Relaxed structures from a DFT study of Ni on Si's site at the Si core of the basal 30° Shockley partial in SiC (P63mc)

They can include metastable forms and reference structures, such as a clean host or a free molecule. Learned potentials proposed many of the starting structures, and made any amorphous part.

The defect in the perfect supercell (C448NiSi447, net moment 2 μB), relaxed in r2SCAN:
896
Lattice="18.6574 -20.1532 -1.5388 18.6574 20.1532 1.5388 0 0 12.3107" pbc="T T T"
Si 17.756 -17.641 -0.011
C 17.764 -15.737 -0.004
Si 15.989 -15.114 -0.002
Si 21.321 -15.118 -0.005
C 15.991 -13.226 -0.002
C 21.322 -13.228 -0.003
Si 14.214 -12.595 -0.001
Si 19.545 -12.597 -0.004
Si 24.876 -12.597 -0.002
C 14.215 -10.701 -0.001
C 19.546 -10.702 -0.002
C 24.877 -10.702 -0.001
Si 10.661 -10.078 0
Si 15.992 -10.077 -0.001
Si 21.323 -10.078 -0.002
Si 26.654 -10.078 0
C 10.662 -8.189 0
C 15.992 -8.189 -0.001
C 21.323 -8.189 -0.001
C 26.654 -8.189 0.001
Si 7.109 -7.56 0
Si 12.438 -7.558 0
Si 17.769 -7.558 -0.001
Si 23.1 -7.558 0
Si 28.431 -7.558 0.002
C 7.11 -5.665 -0.001
C 12.439 -5.663 -0.001
C 17.769 -5.663 0
C 23.1 -5.664 0.001
C 28.431 -5.663 0.003
Si 5.334 -5.043 0
Si 10.662 -5.04 -0.001
Si 15.993 -5.04 -0.001
Si 21.323 -5.04 0
Si 26.654 -5.04 0.002
Si 31.985 -5.039 0.004
C 5.336 -3.154 -0.001
C 10.663 -3.151 -0.001
C 15.993 -3.151 0
C 21.323 -3.151 0
C 26.653 -3.151 0.002
C 31.985 -3.15 0.006
Si 3.56 -2.526 -0.001
Si 8.887 -2.521 -0.001
Si 14.216 -2.52 -0.001
Si 19.546 -2.52 0
Si 24.877 -2.52 0.001
Si 30.208 -2.519 0.004
C 3.567 -0.63 -0.008
C 8.887 -0.626 -0.002
C 14.216 -0.625 -0.001
C 19.546 -0.625 0
C 24.876 -0.626 0.001
C 30.206 -0.624 0.004
C 35.474 -0.633 0.037
Si 15.992 -0.002 0
Si 21.323 -0.002 0.001
Si 26.652 -0.001 0.002
Si 31.982 0 0.007
C 18.651 -18.27 1.526
Si 20.429 -17.64 1.527
C 15.1 -15.737 1.539
C 20.432 -15.744 1.532
Si 18.655 -15.117 1.533
C 13.325 -13.226 1.538
C 18.657 -13.228 1.535
C 23.988 -13.229 1.536
Si 16.88 -12.596 1.537
Si 22.211 -12.597 1.536
C 11.549 -10.701 1.539
C 16.88 -10.701 1.538
C 22.211 -10.702 1.537
Si 13.326 -10.077 1.538
Si 18.657 -10.078 1.537
Si 23.988 -10.078 1.538
C 7.997 -8.19 1.539
C 13.327 -8.189 1.538
C 18.658 -8.189 1.538
C 23.988 -8.19 1.539
C 29.319 -8.189 1.541
Si 9.773 -7.558 1.539
Si 15.104 -7.558 1.538
Si 20.434 -7.558 1.538
Si 25.765 -7.558 1.54
C 9.774 -5.664 1.538
C 15.104 -5.663 1.538
C 20.435 -5.664 1.539
C 25.765 -5.664 1.541
C 31.096 -5.663 1.543
Si 7.998 -5.041 1.538
Si 13.327 -5.04 1.538
Si 18.658 -5.04 1.538
Si 23.988 -5.04 1.54
Si 29.319 -5.04 1.542
C 7.998 -3.152 1.538
C 13.328 -3.151 1.538
C 18.658 -3.151 1.539
C 23.988 -3.151 1.54
C 29.319 -3.151 1.543
Si 6.222 -2.522 1.538
Si 11.551 -2.52 1.538
Si 16.881 -2.52 1.539
Si 22.211 -2.52 1.539
Si 27.542 -2.52 1.542
Si 32.871 -2.52 1.547
C 6.223 -0.627 1.536
C 11.551 -0.625 1.538
C 16.881 -0.625 1.538
C 22.211 -0.626 1.54
C 27.541 -0.625 1.541
Si 2.664 -0.005 1.514
Si 7.999 -0.002 1.536
Si 13.328 -0.002 1.538
Si 18.658 -0.002 1.539
Si 23.988 -0.002 1.54
Si 29.317 -0.001 1.543
C 2.659 1.882 1.526
C 7.997 1.887 1.536
C 13.327 1.887 1.538
C 18.657 1.887 1.539
C 23.987 1.887 1.54
C 29.317 1.888 1.541
C 34.637 1.892 1.542
Si 4.439 2.516 1.531
Si 9.774 2.518 1.537
Si 15.104 2.518 1.539
Si 20.434 2.518 1.54
Si 25.764 2.518 1.54
Si 31.093 2.519 1.541
C 4.441 4.411 1.534
C 9.773 4.413 1.538
C 15.104 4.413 1.539
C 20.434 4.412 1.54
C 25.764 4.413 1.54
C 31.094 4.414 1.539
Si 7.996 5.037 1.537
Si 13.327 5.037 1.539
Si 18.657 5.036 1.539
Si 23.987 5.036 1.54
Si 29.317 5.037 1.54
C 7.996 6.925 1.537
C 13.327 6.925 1.539
C 18.657 6.925 1.54
C 23.988 6.925 1.54
C 29.318 6.926 1.539
Si 11.55 7.557 1.539
Si 16.88 7.556 1.54
Si 22.211 7.555 1.54
Si 27.541 7.557 1.539
C 22.211 9.45 1.54
C 11.55 9.451 1.539
C 16.88 9.45 1.54
C 27.542 9.451 1.539
Si 13.327 10.075 1.54
Si 18.657 10.073 1.54
Si 23.989 10.073 1.539
C 13.327 11.964 1.541
C 18.658 11.961 1.541
C 23.989 11.961 1.539
Si 15.104 12.594 1.542
Si 20.435 12.591 1.54
C 15.104 14.489 1.544
C 20.436 14.485 1.54
Si 18.658 15.106 1.54
C 18.659 16.996 1.543
C 0.908 -0.682 1.574
C 32.856 -0.625 1.553
Si 34.633 0.006 1.559
Si 16.884 17.636 1.559
Si 17.766 -17.636 3.07
C 17.767 -15.741 3.072
Si 15.99 -15.115 3.076
Si 21.321 -15.118 3.072
C 15.992 -13.226 3.076
C 21.322 -13.229 3.074
Si 14.214 -12.596 3.077
Si 19.546 -12.596 3.074
Si 24.876 -12.597 3.075
C 14.215 -10.701 3.077
C 19.546 -10.701 3.075
C 24.877 -10.702 3.076
Si 10.661 -10.078 3.078
Si 15.992 -10.077 3.076
Si 21.323 -10.078 3.076
Si 26.654 -10.078 3.077
C 10.662 -8.189 3.078
C 15.992 -8.189 3.077
C 21.323 -8.189 3.077
C 26.654 -8.189 3.078
Si 7.108 -7.559 3.078
Si 12.438 -7.558 3.077
Si 17.769 -7.558 3.077
Si 23.1 -7.558 3.078
Si 28.43 -7.558 3.079
C 7.109 -5.664 3.077
C 12.439 -5.663 3.077
C 17.769 -5.663 3.077
C 23.1 -5.664 3.078
C 28.431 -5.664 3.081
Si 5.332 -5.042 3.077
Si 10.662 -5.04 3.077
Si 15.993 -5.04 3.077
Si 21.323 -5.04 3.078
Si 26.654 -5.04 3.08
Si 31.984 -5.04 3.083
C 5.332 -3.153 3.076
C 10.663 -3.151 3.077
C 15.993 -3.151 3.077
C 21.323 -3.151 3.078
C 26.653 -3.151 3.08
C 31.983 -3.152 3.085
Si 3.554 -2.525 3.075
Si 8.886 -2.52 3.076
Si 14.216 -2.52 3.077
Si 19.546 -2.52 3.078
Si 24.877 -2.52 3.079
Si 30.206 -2.52 3.083
C 3.552 -0.629 3.069
C 8.886 -0.626 3.075
C 14.216 -0.625 3.077
C 19.546 -0.625 3.078
C 24.876 -0.626 3.079
C 30.201 -0.625 3.084
C 35.526 -0.63 3.089
Si 5.331 -0.002 3.071
Si 10.663 -0.002 3.076
Si 15.993 -0.002 3.077
Si 21.323 -0.002 3.078
Si 26.652 -0.002 3.08
Si 31.975 0 3.088
Si 37.296 -0.005 3.066
C 5.329 1.886 3.071
C 10.662 1.887 3.076
C 15.992 1.887 3.077
C 21.322 1.887 3.078
C 26.652 1.887 3.08
C 31.979 1.889 3.082
Si 7.107 2.518 3.074
Si 12.439 2.518 3.077
Si 17.769 2.518 3.078
Si 23.099 2.518 3.079
Si 28.429 2.519 3.08
Si 33.754 2.522 3.08
C 7.107 4.412 3.075
C 12.438 4.413 3.077
C 17.769 4.413 3.078
C 23.099 4.412 3.079
C 28.429 4.413 3.079
Si 5.33 5.035 3.074
Si 10.661 5.037 3.077
Si 15.992 5.036 3.078
Si 21.322 5.036 3.078
Si 26.652 5.037 3.079
Si 31.981 5.039 3.078
C 10.661 6.925 3.077
C 15.992 6.925 3.079
C 21.323 6.925 3.079
C 26.653 6.925 3.078
Si 8.884 7.556 3.076
Si 14.215 7.556 3.078
Si 19.546 7.556 3.079
Si 24.876 7.556 3.078
Si 30.206 7.557 3.078
C 19.546 9.45 3.079
C 8.885 9.451 3.077
C 14.215 9.451 3.079
C 24.877 9.45 3.078
Si 10.661 10.075 3.078
Si 15.992 10.074 3.079
Si 21.323 10.073 3.079
Si 26.653 10.075 3.078
C 15.992 11.962 3.081
C 21.324 11.961 3.079
Si 12.438 12.595 3.08
Si 17.769 12.591 3.08
Si 23.102 12.591 3.078
C 17.769 14.485 3.081
C 23.104 14.484 3.077
Si 15.992 15.109 3.084
Si 21.327 15.104 3.078
C 15.99 16.995 3.09
C 21.33 16.988 3.076
Si 19.551 17.609 3.087
Si 18.653 -20.152 4.616
C 18.655 -18.265 4.609
Si 20.433 -17.635 4.609
C 15.102 -15.738 4.615
C 20.433 -15.74 4.611
Si 18.656 -15.115 4.61
C 13.326 -13.226 4.616
C 18.657 -13.226 4.612
C 23.988 -13.228 4.613
Si 16.88 -12.595 4.614
Si 22.211 -12.597 4.613
C 11.55 -10.701 4.616
C 16.881 -10.7 4.615
C 22.211 -10.702 4.614
Si 13.326 -10.077 4.616
Si 18.657 -10.077 4.614
Si 23.988 -10.078 4.615
C 7.997 -8.19 4.617
C 13.327 -8.189 4.616
C 18.658 -8.188 4.615
C 23.988 -8.189 4.616
C 29.319 -8.189 4.618
Si 9.773 -7.558 4.616
Si 15.104 -7.558 4.616
Si 20.435 -7.558 4.616
Si 25.765 -7.558 4.617
C 9.774 -5.664 4.616
C 15.104 -5.663 4.616
C 20.435 -5.663 4.616
C 25.765 -5.664 4.618
C 31.096 -5.664 4.621
Si 7.997 -5.04 4.616
Si 13.327 -5.04 4.616
Si 18.658 -5.04 4.616
Si 23.988 -5.04 4.617
Si 29.319 -5.04 4.62
C 7.997 -3.151 4.615
C 13.328 -3.151 4.616
C 18.658 -3.151 4.616
C 23.988 -3.151 4.618
C 29.318 -3.151 4.621
Si 6.22 -2.521 4.614
Si 11.551 -2.52 4.615
Si 16.881 -2.52 4.616
Si 22.211 -2.52 4.617
Si 27.541 -2.52 4.62
Si 32.871 -2.52 4.623
C 0.885 -0.628 4.613
C 6.218 -0.626 4.611
C 11.552 -0.625 4.615
C 16.881 -0.625 4.616
C 22.211 -0.626 4.617
C 27.539 -0.625 4.62
C 32.868 -0.625 4.624
Si 2.662 -0.003 4.608
Si 7.997 -0.002 4.613
Si 13.328 -0.001 4.615
Si 18.658 -0.002 4.617
Si 23.988 -0.002 4.618
Si 29.315 -0.001 4.622
Si 34.644 -0.001 4.626
C 2.662 1.885 4.607
C 7.996 1.887 4.613
C 13.327 1.887 4.616
C 18.657 1.887 4.617
C 23.987 1.887 4.618
C 29.316 1.888 4.62
C 34.646 1.888 4.617
Si 4.44 2.517 4.61
Si 9.773 2.518 4.614
Si 15.104 2.518 4.616
Si 20.434 2.518 4.617
Si 25.764 2.518 4.618
Si 31.092 2.52 4.62
C 4.441 4.412 4.612
C 9.773 4.413 4.615
C 15.104 4.413 4.617
C 20.434 4.412 4.617
C 25.764 4.413 4.618
C 31.093 4.414 4.617
Si 7.996 5.037 4.614
Si 13.327 5.037 4.616
Si 18.657 5.036 4.617
Si 23.987 5.036 4.617
Si 29.317 5.038 4.617
C 7.996 6.925 4.615
C 13.327 6.925 4.617
C 18.657 6.925 4.617
C 23.988 6.925 4.617
C 29.318 6.926 4.617
Si 11.55 7.556 4.616
Si 16.88 7.556 4.617
Si 22.211 7.556 4.617
Si 27.541 7.557 4.617
C 22.211 9.45 4.618
C 11.55 9.451 4.617
C 16.88 9.45 4.618
C 27.542 9.451 4.617
Si 13.326 10.075 4.618
Si 18.657 10.073 4.618
Si 23.988 10.074 4.617
C 13.326 11.963 4.619
C 18.657 11.962 4.619
C 23.989 11.962 4.617
Si 15.103 12.593 4.62
Si 20.435 12.591 4.618
C 15.103 14.487 4.623
C 20.435 14.485 4.618
Si 18.656 15.105 4.622
C 18.653 16.989 4.625
Si 16.878 17.628 4.625
Si 17.768 -17.629 6.147
C 17.767 -15.736 6.148
C 3.553 -0.626 6.148
C 5.33 1.887 6.15
Si 15.99 -15.113 6.152
Si 21.322 -15.115 6.15
C 15.991 -13.225 6.153
C 21.323 -13.227 6.151
Si 14.214 -12.595 6.155
Si 19.546 -12.594 6.151
Si 24.877 -12.596 6.153
C 14.215 -10.7 6.155
C 19.546 -10.7 6.153
C 24.877 -10.702 6.154
Si 10.661 -10.078 6.155
Si 15.992 -10.077 6.154
Si 21.323 -10.077 6.153
Si 26.654 -10.078 6.155
C 10.662 -8.189 6.155
C 15.992 -8.188 6.154
C 21.323 -8.189 6.154
C 26.654 -8.189 6.156
Si 7.108 -7.559 6.155
Si 12.439 -7.558 6.155
Si 17.769 -7.558 6.154
Si 23.1 -7.558 6.155
Si 28.43 -7.558 6.157
C 7.108 -5.664 6.155
C 12.439 -5.663 6.155
C 17.769 -5.663 6.155
C 23.1 -5.663 6.156
C 28.43 -5.664 6.159
Si 5.331 -5.04 6.155
Si 10.662 -5.04 6.155
Si 15.993 -5.039 6.155
Si 21.323 -5.04 6.156
Si 26.654 -5.04 6.158
Si 31.984 -5.039 6.161
C 5.331 -3.151 6.154
C 10.663 -3.151 6.154
C 15.993 -3.151 6.155
C 21.323 -3.151 6.156
C 26.653 -3.151 6.158
C 31.984 -3.151 6.163
Si 3.554 -2.521 6.154
Si 8.886 -2.52 6.153
Si 14.216 -2.52 6.155
Si 19.546 -2.52 6.155
Si 24.876 -2.52 6.157
Si 30.207 -2.52 6.16
C 8.887 -0.625 6.151
C 14.216 -0.625 6.154
C 19.546 -0.625 6.156
C 24.875 -0.626 6.157
C 30.206 -0.625 6.16
C 35.536 -0.624 6.163
Si 5.331 -0.002 6.15
Si 10.663 -0.001 6.153
Si 15.993 -0.002 6.155
Si 21.323 -0.002 6.156
Si 26.652 -0.001 6.158
Si 31.982 0 6.162
C 10.662 1.887 6.153
C 15.992 1.887 6.155
C 21.322 1.887 6.156
C 26.652 1.887 6.157
C 31.982 1.889 6.158
Si 7.107 2.518 6.152
Si 12.439 2.518 6.154
Si 17.769 2.518 6.156
Si 23.099 2.518 6.157
Si 28.428 2.519 6.158
Si 33.759 2.52 6.156
C 7.107 4.413 6.153
C 12.438 4.413 6.155
C 17.769 4.413 6.156
C 23.099 4.412 6.156
C 28.428 4.413 6.156
Si 5.33 5.036 6.151
Si 10.662 5.037 6.154
Si 15.992 5.037 6.156
Si 21.322 5.036 6.156
Si 26.652 5.037 6.156
Si 31.982 5.038 6.155
C 10.661 6.926 6.155
C 15.992 6.925 6.156
C 21.322 6.925 6.156
C 26.652 6.925 6.156
Si 8.884 7.556 6.154
Si 14.215 7.556 6.156
Si 19.546 7.556 6.157
Si 24.876 7.556 6.156
Si 30.206 7.557 6.155
C 8.885 9.451 6.155
C 14.215 9.451 6.157
C 19.546 9.45 6.157
C 24.877 9.45 6.156
Si 10.661 10.075 6.156
Si 15.992 10.074 6.157
Si 21.323 10.074 6.157
Si 26.653 10.075 6.156
C 15.992 11.962 6.159
C 21.323 11.962 6.157
Si 12.438 12.595 6.158
Si 17.769 12.592 6.159
Si 23.1 12.594 6.156
C 17.768 14.485 6.161
C 23.1 14.488 6.155
Si 15.992 15.112 6.162
Si 21.323 15.111 6.156
C 15.991 17 6.165
C 21.323 17 6.155
Si 19.545 17.629 6.157
Si 18.657 -20.137 7.705
C 18.656 -18.254 7.684
Si 20.435 -17.631 7.687
C 15.099 -15.735 7.69
C 20.433 -15.737 7.689
Si 18.656 -15.109 7.685
C 13.325 -13.225 7.693
C 18.658 -13.222 7.689
C 23.988 -13.227 7.691
Si 16.88 -12.593 7.692
Si 22.211 -12.596 7.691
C 11.549 -10.701 7.694
C 16.88 -10.699 7.693
C 22.211 -10.701 7.692
Si 13.326 -10.077 7.693
Si 18.657 -10.077 7.692
Si 23.988 -10.078 7.693
C 7.997 -8.19 7.694
C 13.327 -8.188 7.693
C 18.658 -8.188 7.693
C 23.988 -8.189 7.694
C 29.319 -8.189 7.696
Si 9.773 -7.558 7.694
Si 15.104 -7.557 7.693
Si 20.435 -7.558 7.694
Si 25.765 -7.558 7.695
C 9.774 -5.664 7.693
C 15.104 -5.663 7.694
C 20.435 -5.663 7.694
C 25.765 -5.664 7.696
C 31.096 -5.663 7.699
Si 7.997 -5.04 7.693
Si 13.327 -5.04 7.694
Si 18.658 -5.04 7.694
Si 23.988 -5.04 7.695
Si 29.319 -5.039 7.698
C 7.998 -3.152 7.692
C 13.328 -3.151 7.693
C 18.658 -3.151 7.694
C 23.988 -3.151 7.696
C 29.319 -3.151 7.699
Si 6.222 -2.521 7.692
Si 11.551 -2.52 7.693
Si 16.881 -2.52 7.694
Si 22.211 -2.52 7.695
Si 27.542 -2.52 7.697
Si 32.874 -2.518 7.701
C 0.89 -0.622 7.695
C 6.225 -0.626 7.687
C 11.551 -0.625 7.692
C 16.881 -0.625 7.694
C 22.211 -0.626 7.695
C 27.541 -0.625 7.697
C 32.873 -0.623 7.7
Si 2.669 0 7.691
Si 8 -0.001 7.69
Si 13.328 -0.001 7.693
Si 18.658 -0.002 7.694
Si 23.987 -0.002 7.696
Si 29.318 -0.001 7.698
Si 34.65 0.002 7.702
C 2.666 1.888 7.687
C 7.998 1.887 7.69
C 13.327 1.887 7.693
C 18.657 1.887 7.694
C 23.987 1.887 7.695
C 29.317 1.888 7.696
C 34.648 1.891 7.694
Si 4.443 2.519 7.689
Si 9.774 2.519 7.692
Si 15.104 2.518 7.694
Si 20.434 2.518 7.695
Si 25.764 2.518 7.696
Si 31.093 2.52 7.695
C 4.442 4.413 7.69
C 9.773 4.413 7.693
C 15.104 4.413 7.694
C 20.434 4.413 7.695
C 25.764 4.413 7.695
C 31.093 4.415 7.694
Si 7.996 5.037 7.692
Si 13.327 5.037 7.694
Si 18.657 5.036 7.695
Si 23.987 5.036 7.695
Si 29.317 5.038 7.695
C 7.996 6.926 7.692
C 13.327 6.925 7.695
C 18.657 6.925 7.695
C 23.988 6.925 7.695
C 29.317 6.926 7.694
Si 11.55 7.557 7.694
Si 16.88 7.556 7.695
Si 22.211 7.556 7.695
Si 27.541 7.557 7.694
C 11.55 9.451 7.695
C 16.881 9.451 7.696
C 22.211 9.45 7.695
C 27.542 9.451 7.694
Si 13.327 10.075 7.696
Si 18.658 10.074 7.696
Si 23.988 10.074 7.695
C 13.327 11.964 7.697
C 18.658 11.963 7.697
C 23.989 11.963 7.695
Si 15.104 12.595 7.698
Si 20.435 12.594 7.696
C 15.104 14.49 7.701
C 20.435 14.489 7.696
Si 18.658 15.113 7.698
C 18.658 17.003 7.7
Si 16.881 17.634 7.702
Si 17.759 -17.616 9.214
C 17.761 -15.721 9.218
Si 15.987 -15.108 9.228
Si 21.324 -15.115 9.227
C 15.989 -13.221 9.231
C 21.323 -13.226 9.229
Si 14.213 -12.593 9.232
Si 19.545 -12.595 9.23
Si 24.876 -12.596 9.231
C 14.214 -10.699 9.232
C 19.546 -10.701 9.231
C 24.877 -10.702 9.232
Si 10.661 -10.078 9.233
Si 15.992 -10.077 9.232
Si 21.323 -10.078 9.231
Si 26.654 -10.078 9.233
C 10.662 -8.189 9.233
C 15.992 -8.188 9.232
C 21.323 -8.189 9.232
C 26.654 -8.189 9.234
Si 7.109 -7.559 9.233
Si 12.439 -7.558 9.232
Si 17.769 -7.558 9.232
Si 23.1 -7.558 9.233
Si 28.43 -7.558 9.235
C 7.109 -5.665 9.232
C 12.439 -5.663 9.232
C 17.769 -5.663 9.233
C 23.1 -5.664 9.234
C 28.43 -5.663 9.236
Si 5.333 -5.041 9.233
Si 10.662 -5.04 9.232
Si 15.993 -5.039 9.232
Si 21.323 -5.04 9.233
Si 26.654 -5.04 9.235
Si 31.985 -5.038 9.238
C 5.335 -3.153 9.232
C 10.663 -3.151 9.232
C 15.993 -3.151 9.233
C 21.323 -3.151 9.233
C 26.653 -3.151 9.236
C 31.986 -3.149 9.24
Si 3.559 -2.52 9.233
Si 8.886 -2.52 9.231
Si 14.216 -2.52 9.232
Si 19.546 -2.52 9.233
Si 24.876 -2.52 9.235
Si 30.208 -2.519 9.238
C 3.572 -0.625 9.221
C 8.887 -0.625 9.23
C 14.216 -0.625 9.232
C 19.546 -0.625 9.233
C 24.876 -0.625 9.235
C 30.208 -0.624 9.238
C 35.542 -0.618 9.243
Si 5.342 -0.001 9.226
Si 10.663 -0.001 9.231
Si 15.992 -0.002 9.233
Si 21.323 -0.002 9.234
Si 26.652 -0.001 9.236
Si 31.985 0.002 9.237
C 5.335 1.888 9.227
C 10.662 1.887 9.231
C 15.992 1.887 9.233
C 21.322 1.887 9.234
C 26.652 1.887 9.235
C 31.981 1.89 9.234
Si 7.111 2.519 9.229
Si 12.439 2.518 9.232
Si 17.769 2.518 9.233
Si 23.099 2.518 9.234
Si 28.429 2.519 9.235
Si 33.756 2.524 9.231
C 7.109 4.414 9.23
C 12.438 4.413 9.233
C 17.769 4.413 9.233
C 23.099 4.413 9.234
C 28.429 4.414 9.234
Si 5.332 5.038 9.229
Si 10.662 5.037 9.232
Si 15.992 5.037 9.233
Si 21.322 5.036 9.234
Si 26.652 5.037 9.234
Si 31.981 5.04 9.232
C 10.661 6.926 9.232
C 15.992 6.925 9.234
C 21.323 6.925 9.234
C 26.653 6.925 9.233
Si 8.884 7.557 9.232
Si 14.215 7.557 9.234
Si 19.546 7.556 9.234
Si 24.876 7.556 9.234
Si 30.206 7.558 9.233
C 8.885 9.451 9.233
C 14.215 9.451 9.234
C 19.546 9.45 9.235
C 24.877 9.451 9.233
Si 10.662 10.075 9.234
Si 15.992 10.075 9.235
Si 21.323 10.074 9.234
Si 26.653 10.075 9.233
C 15.993 11.964 9.236
C 21.323 11.963 9.234
Si 12.439 12.595 9.236
Si 17.77 12.595 9.236
Si 23.1 12.594 9.233
C 17.77 14.491 9.238
C 23.101 14.489 9.233
Si 15.993 15.115 9.239
Si 21.324 15.114 9.234
C 15.995 17.005 9.243
C 21.324 17.003 9.234
Si 19.548 17.636 9.239
C 18.639 -18.191 10.739
C 0.95 -0.634 10.731
Ni 18.655 -20.139 10.767
Si 20.432 -17.641 10.753
C 15.101 -15.736 10.769
C 20.435 -15.737 10.765
Si 18.654 -15.119 10.764
C 13.325 -13.226 10.771
C 18.656 -13.227 10.768
C 23.988 -13.228 10.77
Si 16.88 -12.595 10.77
Si 22.211 -12.597 10.769
C 11.549 -10.701 10.772
C 16.88 -10.7 10.771
C 22.211 -10.702 10.77
Si 13.326 -10.077 10.771
Si 18.657 -10.078 10.77
Si 23.988 -10.078 10.771
C 7.997 -8.19 10.772
C 13.327 -8.188 10.771
C 18.658 -8.189 10.771
C 23.988 -8.189 10.772
C 29.319 -8.189 10.774
Si 9.774 -7.558 10.771
Si 15.104 -7.558 10.771
Si 20.434 -7.558 10.771
Si 25.765 -7.558 10.773
C 9.774 -5.664 10.771
C 15.104 -5.663 10.771
C 20.435 -5.663 10.772
C 25.765 -5.664 10.774
C 31.096 -5.663 10.776
Si 7.998 -5.041 10.771
Si 13.327 -5.04 10.771
Si 18.658 -5.04 10.772
Si 23.988 -5.04 10.773
Si 29.319 -5.039 10.775
C 7.999 -3.152 10.77
C 13.328 -3.151 10.771
C 18.658 -3.151 10.772
C 23.988 -3.151 10.773
C 29.319 -3.151 10.776
Si 6.223 -2.521 10.77
Si 11.551 -2.52 10.771
Si 16.881 -2.52 10.771
Si 22.211 -2.52 10.773
Si 27.542 -2.52 10.775
Si 32.876 -2.516 10.78
C 6.226 -0.626 10.767
C 11.551 -0.625 10.77
C 16.881 -0.625 10.771
C 22.211 -0.626 10.773
C 27.541 -0.625 10.774
C 32.874 -0.621 10.779
Si 2.689 0.006 10.764
Si 8 -0.002 10.769
Si 13.328 -0.001 10.771
Si 18.658 -0.002 10.772
Si 23.988 -0.002 10.773
Si 29.318 -0.001 10.775
Si 34.659 0.017 10.78
C 2.674 1.891 10.76
C 7.998 1.887 10.769
C 13.327 1.887 10.771
C 18.657 1.887 10.772
C 23.987 1.887 10.773
C 29.317 1.888 10.774
C 34.643 1.899 10.768
Si 4.447 2.521 10.765
Si 9.774 2.519 10.77
Si 15.104 2.518 10.772
Si 20.434 2.518 10.773
Si 25.764 2.518 10.773
Si 31.093 2.52 10.773
C 4.444 4.415 10.767
C 9.774 4.413 10.771
C 15.104 4.413 10.772
C 20.434 4.413 10.773
C 25.764 4.413 10.773
C 31.094 4.415 10.772
Si 7.997 5.037 10.77
Si 13.327 5.037 10.772
Si 18.657 5.036 10.772
Si 23.987 5.036 10.773
Si 29.317 5.038 10.773
C 7.996 6.926 10.77
C 13.327 6.926 10.772
C 18.657 6.925 10.773
C 23.988 6.925 10.773
C 29.318 6.926 10.772
Si 11.55 7.557 10.772
Si 16.88 7.556 10.773
Si 22.211 7.556 10.773
Si 27.541 7.557 10.772
C 11.55 9.452 10.772
C 16.881 9.451 10.774
C 22.212 9.45 10.773
C 27.542 9.451 10.772
Si 13.327 10.075 10.773
Si 18.658 10.074 10.773
Si 23.988 10.074 10.772
C 13.327 11.964 10.775
C 18.658 11.963 10.774
C 23.989 11.963 10.772
Si 15.104 12.596 10.776
Si 20.435 12.594 10.773
C 15.105 14.492 10.778
C 20.436 14.489 10.774
Si 18.66 15.115 10.777
C 18.661 17.006 10.78
Si 16.885 17.639 10.782
Si 5.339 -0.003 12.306
Si 10.663 -0.002 12.309
C 5.332 1.887 12.305
C 10.662 1.887 12.309
C 15.992 1.887 12.31
C 21.322 1.887 12.311
C 26.652 1.887 12.312
C 31.981 1.889 12.313
Si 7.109 2.518 12.307
Si 12.439 2.518 12.31
Si 17.769 2.518 12.311
Si 23.099 2.518 12.312
Si 28.429 2.519 12.313
Si 33.756 2.523 12.31
C 7.108 4.413 12.308
C 12.438 4.413 12.31
C 17.769 4.413 12.311
C 23.099 4.412 12.312
C 28.429 4.413 12.312
Si 5.331 5.037 12.307
Si 10.662 5.037 12.31
Si 15.992 5.037 12.311
Si 21.322 5.036 12.311
Si 26.652 5.037 12.312
Si 31.982 5.039 12.31
C 10.662 6.926 12.31
C 15.992 6.925 12.311
C 21.323 6.925 12.311
C 26.653 6.925 12.311
Si 8.884 7.557 12.31
Si 14.215 7.556 12.311
Si 19.546 7.556 12.312
Si 24.876 7.556 12.311
Si 30.206 7.558 12.311
C 8.885 9.451 12.31
C 14.215 9.451 12.312
C 19.546 9.45 12.312
C 24.877 9.45 12.311
Si 10.662 10.075 12.311
Si 15.992 10.074 12.312
Si 21.323 10.073 12.312
Si 26.653 10.075 12.311
C 15.992 11.963 12.314
C 21.324 11.962 12.311
Si 12.438 12.595 12.313
Si 17.769 12.593 12.313
Si 23.101 12.592 12.311
C 17.769 14.487 12.313
C 23.103 14.486 12.311
Si 15.994 15.115 12.317
Si 21.327 15.109 12.312
C 15.996 17.007 12.32
C 21.332 16.995 12.312
Si 19.56 17.636 12.323
